Relaxed structures: Si0.34375Ge0.65625/Si on Si0.4375Ge0.5625(001)

Each layer is strained to the substrate's lattice, and an alloy is one quasirandom cell.

A superlattice of the two layers (Ge33Si63), relaxed in r2SCAN:
96
Lattice="7.856 0 0 0 7.856 0 0 0 32.7477" pbc="T T T"
Ge 3.955 3.931 0.717
Ge 7.831 3.937 0.706
Ge 7.854 7.848 0.671
Ge 3.93 7.854 0.692
Ge 1.96 3.948 2.131
Si 5.898 3.948 2.121
Ge 1.953 7.835 2.113
Ge 5.903 7.836 2.121
Ge 1.933 1.954 3.538
Ge 5.925 1.993 3.515
Si 1.959 5.901 3.503
Si 5.899 5.866 3.481
Ge 3.934 1.94 4.921
Si 7.852 1.966 4.944
Ge 3.933 5.916 4.855
Ge 7.853 5.888 4.88
Si 7.828 0.007 6.266
Si 0.024 3.92 6.271
Ge 3.901 3.946 6.292
Si 3.957 7.838 6.286
Ge 1.96 7.829 7.631
Si 5.897 7.828 7.63
Si 1.933 3.956 7.653
Ge 5.922 3.955 7.653
Ge 5.895 1.932 9.02
Ge 1.959 1.992 9.027
Si 1.954 5.868 9.019
Si 5.9 5.92 9.013
Ge 3.931 1.97 10.45
Ge 3.931 5.888 10.386
Ge 7.851 5.894 10.395
Ge 7.851 1.964 10.458
Ge 0.005 7.838 11.848
Ge 3.922 7.841 11.846
Ge 3.96 3.945 11.868
Ge 7.823 3.949 11.864
Ge 1.961 3.958 13.269
Si 5.894 3.958 13.277
Ge 1.96 7.825 13.281
Ge 5.895 7.827 13.27
Si 5.892 5.868 14.645
Ge 1.937 1.967 14.679
Ge 5.919 1.991 14.655
Si 1.964 5.888 14.668
Ge 3.933 5.888 16.037
Ge 7.851 5.886 16.038
Ge 3.933 1.967 16.077
Si 7.85 1.969 16.075
Si 7.85 0.016 17.41
Si 3.928 3.935 17.441
Si 7.855 3.911 17.421
Si 3.934 7.848 17.432
Si 1.959 7.854 18.745
Si 1.961 3.929 18.755
Si 5.895 3.929 18.757
Si 5.897 7.854 18.757
Si 1.964 1.962 20.081
Si 5.893 1.964 20.085
Si 1.96 5.893 20.084
Si 5.896 5.891 20.088
Si 0.001 1.963 21.416
Si 3.927 1.963 21.415
Si 0.001 5.893 21.419
Si 3.927 5.893 21.413
Si 0 0 22.749
Si 3.928 -0.001 22.747
Si 0.001 3.927 22.748
Si 3.928 3.928 22.746
Si 1.965 0 24.079
Si 5.892 0 24.079
Si 1.964 3.928 24.079
Si 5.892 3.928 24.079
Si 1.964 1.964 25.411
Si 5.892 1.963 25.412
Si 1.964 5.892 25.411
Si 5.892 5.892 25.412
Si 0.001 1.963 26.743
Si 3.927 1.963 26.742
Si 0.001 5.893 26.744
Si 3.927 5.893 26.743
Si 0.002 0.001 28.079
Si 3.926 0.001 28.077
Si 0.001 3.927 28.075
Si 3.928 3.927 28.072
Si 1.965 0.002 29.417
Si 5.891 0.002 29.406
Si 1.966 3.926 29.405
Si 5.891 3.926 29.403
Si 1.966 1.971 30.749
Si 5.891 1.965 30.74
Si 1.968 5.885 30.74
Si 5.889 5.891 30.73
Si 3.933 1.97 32.074
Si 7.852 1.971 32.068
Si 3.933 5.887 32.068
Si 7.852 5.885 32.053
